Relaxed surfaces of NiB (Cmcm)

Miller indices refer to the conventional cell with roughly a = 2.9 Å, b = 7.3 Å, c = 3.0 Å. A slab's termination, or an adsorbate's site, needn't be the most stable one. Unless it was free, the lattice is the bulk crystal's, which may come from another functional.

A (010) slab (6 B and 6 Ni atoms), relaxed in r2SCAN:
12
Lattice="2.9172 0 0 0 2.9639 0 0 0 23.4317" pbc="T T F"
Ni 0 0.741 7.117
B 1.459 2.223 7.509
B 1.459 0.741 8.535
Ni 0 2.223 9.159
Ni 1.459 0.741 10.64
B 0 2.223 11.219
B 0 0.741 12.212
Ni 1.459 2.223 12.791
Ni 0 0.741 14.273
B 1.459 2.223 14.896
B 1.459 0.741 15.922
Ni 0 2.223 16.315

A (010) slab with H added as an adsorbate (30 B, 1 H and 30 Ni atoms), relaxed in r2SCAN with the first 30 atoms held:
61
Lattice="-5.8343 2.9639 0 -2.9172 -5.9278 0 0 0 23.4317" pbc="T T F"
Ni -2.917 -5.187 5.867
Ni -5.834 -2.223 5.867
Ni -2.917 -2.223 5.867
Ni -5.834 0.741 5.867
Ni -2.917 0.741 5.867
B -4.376 -3.705 6.259
B -7.293 -0.741 6.259
B -4.376 -0.741 6.259
B -1.459 -0.741 6.259
B -4.376 2.223 6.259
B -7.293 -2.223 7.285
B -4.376 -2.223 7.285
B -1.459 -2.223 7.285
B -4.376 0.741 7.285
B -1.459 0.741 7.285
Ni -5.834 -3.705 7.909
Ni -2.917 -3.705 7.909
Ni -5.834 -0.741 7.909
Ni -2.917 -0.741 7.909
Ni -5.834 2.223 7.909
Ni -7.293 -2.223 9.39
Ni -4.376 -2.223 9.39
Ni -1.459 -2.223 9.39
Ni -4.376 0.741 9.39
Ni -1.459 0.741 9.39
B -5.834 -3.705 9.969
B -2.917 -3.705 9.969
B -5.834 -0.741 9.969
B -2.917 -0.741 9.969
B -5.834 2.223 9.969
B -2.921 -5.187 10.967
B -5.833 -2.225 10.956
B -2.918 -2.222 10.957
B -5.836 0.743 10.953
B -2.913 0.742 10.962
Ni -7.292 -3.704 11.537
Ni -4.374 -3.711 11.546
Ni -7.296 -0.745 11.529
Ni -4.373 -0.738 11.529
Ni -1.458 -0.735 11.545
Ni -2.91 -5.182 13.04
Ni -5.834 -2.224 13.011
Ni -2.915 -2.22 13.007
Ni -5.842 0.736 13.002
Ni -2.925 0.739 13.034
B -7.291 -3.704 13.612
B -7.286 -0.74 13.615
B -4.386 -0.747 13.62
B -4.389 -3.71 13.688
B -1.47 -0.732 13.681
B -1.449 -2.218 14.65
B -4.397 0.728 14.63
B -7.289 -2.215 14.674
B -4.384 -2.224 14.655
B -1.49 0.74 14.691
Ni -5.919 -3.681 15.106
Ni -2.856 -3.661 15.07
Ni -2.99 -0.779 15.106
Ni -5.845 -0.741 15.056
Ni -5.772 2.191 15.066
H -1.967 0.733 15.89

A (010) slab with H added as an adsorbate (30 B, 1 H and 30 Ni atoms), relaxed in r2SCAN with the first 30 atoms held:
61
Lattice="-5.8343 2.9639 0 -2.9172 -5.9278 0 0 0 23.4317" pbc="T T F"
Ni -2.917 -5.187 5.867
Ni -5.834 -2.223 5.867
Ni -2.917 -2.223 5.867
Ni -5.834 0.741 5.867
Ni -2.917 0.741 5.867
B -4.376 -3.705 6.259
B -7.293 -0.741 6.259
B -4.376 -0.741 6.259
B -1.459 -0.741 6.259
B -4.376 2.223 6.259
B -7.293 -2.223 7.285
B -4.376 -2.223 7.285
B -1.459 -2.223 7.285
B -4.376 0.741 7.285
B -1.459 0.741 7.285
Ni -5.834 -3.705 7.909
Ni -2.917 -3.705 7.909
Ni -5.834 -0.741 7.909
Ni -2.917 -0.741 7.909
Ni -5.834 2.223 7.909
Ni -7.293 -2.223 9.39
Ni -4.376 -2.223 9.39
Ni -1.459 -2.223 9.39
Ni -4.376 0.741 9.39
Ni -1.459 0.741 9.39
B -5.834 -3.705 9.969
B -2.917 -3.705 9.969
B -5.834 -0.741 9.969
B -2.917 -0.741 9.969
B -5.834 2.223 9.969
B -2.917 -5.187 10.956
B -5.834 -2.223 10.959
B -2.917 -2.225 10.959
B -5.834 0.743 10.959
B -2.917 0.741 10.959
Ni -4.375 -3.705 11.537
Ni -7.289 -0.738 11.539
Ni -4.376 -0.741 11.538
Ni -1.463 -0.744 11.539
Ni -4.376 2.223 11.537
Ni -2.917 -5.187 13.01
Ni -5.82 -2.22 13.013
Ni -2.921 -2.243 13.033
Ni -2.932 0.738 13.013
Ni -5.831 0.761 13.033
B -4.368 -3.706 13.645
B -4.376 -0.741 13.64
B -4.383 2.224 13.645
B -7.291 -0.733 13.652
B -1.461 -0.749 13.652
B -7.268 -2.222 14.624
B -1.484 0.74 14.624
B -4.359 -2.233 14.669
B -1.459 -2.223 14.667
B -4.393 0.751 14.669
Ni -2.915 -3.781 15.14
Ni -5.834 -3.705 15.064
Ni -5.82 -0.748 15.066
Ni -2.931 -0.734 15.066
Ni -5.837 2.299 15.14
H -2.917 -5.187 16.015

A (010) slab with CH3 added as an adsorbate (30 B, 1 C, 3 H and 30 Ni atoms), relaxed in r2SCAN with the first 30 atoms held:
64
Lattice="-5.8343 2.9639 0 -2.9172 -5.9278 0 0 0 23.4317" pbc="T T F"
Ni -2.917 -5.187 5.867
Ni -5.834 -2.223 5.867
Ni -2.917 -2.223 5.867
Ni -5.834 0.741 5.867
Ni -2.917 0.741 5.867
B -4.376 -3.705 6.259
B -7.293 -0.741 6.259
B -4.376 -0.741 6.259
B -1.459 -0.741 6.259
B -4.376 2.223 6.259
B -7.293 -2.223 7.285
B -4.376 -2.223 7.285
B -1.459 -2.223 7.285
B -4.376 0.741 7.285
B -1.459 0.741 7.285
Ni -5.834 -3.705 7.909
Ni -2.917 -3.705 7.909
Ni -5.834 -0.741 7.909
Ni -2.917 -0.741 7.909
Ni -5.834 2.223 7.909
Ni -7.293 -2.223 9.39
Ni -4.376 -2.223 9.39
Ni -1.459 -2.223 9.39
Ni -4.376 0.741 9.39
Ni -1.459 0.741 9.39
B -5.834 -3.705 9.969
B -2.917 -3.705 9.969
B -5.834 -0.741 9.969
B -2.917 -0.741 9.969
B -5.834 2.223 9.969
B -2.915 -2.226 10.95
B -2.91 -5.186 10.971
B -5.842 -2.224 10.97
B -5.831 0.741 10.956
B -2.923 0.744 10.952
Ni -4.379 -3.706 11.536
Ni -4.384 -0.744 11.522
Ni -1.449 -0.728 11.521
Ni -7.294 -3.684 11.556
Ni -7.292 -0.757 11.552
Ni -2.918 -2.223 12.991
Ni -5.83 0.732 12.994
Ni -2.927 0.734 12.995
Ni -2.909 -5.194 13.069
Ni -5.842 -2.213 13.068
B -4.375 -3.712 13.582
B -1.478 -0.751 13.581
B -4.363 -0.731 13.594
B -7.295 -0.756 13.687
B -7.285 -3.657 13.77
B -4.378 -2.201 14.642
B -1.498 -2.232 14.61
B -1.455 0.701 14.645
B -4.337 0.758 14.665
B -7.294 -2.171 14.826
Ni -2.919 -0.741 15.041
Ni -5.704 -3.791 15.06
Ni -3.065 -3.651 15.088
Ni -5.698 -0.656 15.095
Ni -5.948 2.105 15.051
C -7.309 -1.788 16.446
H -2.341 -4.13 16.799
H -6.443 -1.178 16.812
H -7.324 -2.675 17.084
